Relaxed crystal structures

Pt2GaSb (P-6m2), relaxed in r2SCAN:
{"group": "P-6m2", "cell": {"a": 4.009, "c": 5.421}, "sites": [["Pt", "2g", 0, 0, 0.2436], ["Ga", "1c", "1/3", "2/3", 0], ["Sb", "1f", "2/3", "1/3", 0.5]]}

Sc2Rh5Sb (Pbam), relaxed in r2SCAN:
{"group": "Pbam", "cell": {"a": 5.52, "b": 10.921, "c": 4.126}, "sites": [["Sc", "4g", 0.1815, 0.1413, 0], ["Rh", "2b", 0, 0, 0.5], ["Rh", "4g", 0.199, 0.3864, 0], ["Rh", "4h", 0.0598, 0.7481, 0.5], ["Sb", "2d", 0, 0.5, 0.5]]}

CaPd3Sb2 (C2/m), relaxed in r2SCAN:
{"group": "C2/m", "cell": {"a": 17.624, "b": 4.253, "c": 10.409, "beta": 107}, "sites": [["Ca", "2a", 0, 0, 0], ["Ca", "4i", 0.1595, 0, 0.7035], ["Pd", "2d", 0, 0.5, 0.5], ["Pd", "4i", 0.0484, 0, 0.3157], ["Pd", "4i", 0.2185, 0, 0.393], ["Pd", "4i", 0.3186, 0, 0.0354], ["Pd", "4i", 0.3846, 0, 0.8123], ["Sb", "4i", 0.1958, 0, 0.131], ["Sb", "4i", 0.3628, 0, 0.5473], ["Sb", "4i", 0.4592, 0, 0.2214]]}

HoRh6Sb4 (P-6m2), relaxed in r2SCAN:
{"group": "P-6m2", "cell": {"a": 7.598, "c": 3.962}, "sites": [["Ho", "1a", 0, 0, 0], ["Rh", "3j", 0.5345, 0.4655, 0], ["Rh", "3k", 0.1978, 0.8022, 0.5], ["Sb", "1c", "1/3", "2/3", 0], ["Sb", "3k", 0.81, 0.19, 0.5]]}

Ba2Rh12Sb7 (P-6), relaxed in r2SCAN:
{"group": "P-6", "cell": {"a": 10.539, "c": 4.153}, "sites": [["Ba", "1a", 0, 0, 0], ["Ba", "1d", "1/3", "2/3", 0.5], ["Rh", "3j", 0.1147, 0.3928, 0], ["Rh", "3j", 0.3912, 0.2024, 0], ["Rh", "3k", 0.0393, 0.7625, 0.5], ["Rh", "3k", 0.5444, 0.1089, 0.5], ["Sb", "1e", "2/3", "1/3", 0], ["Sb", "3j", 0.0551, 0.6116, 0], ["Sb", "3k", 0.2697, 0.0342, 0.5]]}

SrNi3Sb2 (C2/m), relaxed in r2SCAN:
{"group": "C2/m", "cell": {"a": 16.437, "b": 4.178, "c": 10.074, "beta": 104.56}, "sites": [["Sr", "2a", 0, 0, 0], ["Sr", "4i", 0.1589, 0, 0.709], ["Ni", "2d", 0, 0.5, 0.5], ["Ni", "4i", 0.0527, 0, 0.3659], ["Ni", "4i", 0.2026, 0, 0.3564], ["Ni", "4i", 0.3446, 0, 0.0393], ["Ni", "4i", 0.3655, 0, 0.7972], ["Sb", "4i", 0.2019, 0, 0.1048], ["Sb", "4i", 0.3452, 0, 0.5399], ["Sb", "4i", 0.481, 0, 0.2366]]}

Ca2Au3Sb (Pmm2), relaxed in r2SCAN:
{"group": "Pmm2", "cell": {"a": 3.555, "b": 4.639, "c": 8.463}, "sites": [["Ca", "1a", 0, 0, 0], ["Ca", "1b", 0, 0.5, 0.4511], ["Au", "1c", 0.5, 0, 0.3106], ["Au", "1c", 0.5, 0, 0.6337], ["Au", "1d", 0.5, 0.5, 0.1351], ["Sb", "1d", 0.5, 0.5, 0.8035]]}

V2Cu3Sb4 (P63/mmc), relaxed in r2SCAN:
{"group": "P6_3/mmc", "cell": {"a": 8.548, "c": 5.295}, "sites": [["V", "2a", 0, 0, 0], ["V", "2c", "1/3", "2/3", 0.25], ["Cu", "6g", 0.5, 0, 0], ["Sb", "2d", "1/3", "2/3", 0.75], ["Sb", "6h", 0.1568, 0.3136, 0.25]]}

Nb2Cu3Sb4 (P63/mmc), relaxed in r2SCAN:
{"group": "P6_3/mmc", "cell": {"a": 8.806, "c": 5.503}, "sites": [["Nb", "2a", 0, 0, 0], ["Nb", "2c", "1/3", "2/3", 0.25], ["Cu", "6g", 0.5, 0, 0], ["Sb", "2d", "1/3", "2/3", 0.75], ["Sb", "6h", 0.1577, 0.3154, 0.25]]}

V2Cu3Sb4 (P63/mmc), no spin, relaxed in r2SCAN:
{"group": "P6_3/mmc", "cell": {"a": 8.509, "c": 5.269}, "sites": [["V", "2a", 0, 0, 0], ["V", "2c", "1/3", "2/3", 0.25], ["Cu", "6g", 0.5, 0, 0], ["Sb", "2d", "1/3", "2/3", 0.75], ["Sb", "6h", 0.1562, 0.3124, 0.25]]}

Au3Bi5Sb (P31m), relaxed in r2SCAN:
{"group": "P31m", "cell": {"a": 7.429, "c": 5.297}, "sites": [["Au", "3c", 0.3267, 0, 0], ["Bi", "2b", "1/3", "2/3", 0.2635], ["Bi", "3c", 0.6608, 0, 0.7273], ["Sb", "1a", 0, 0, 0.2488]]}
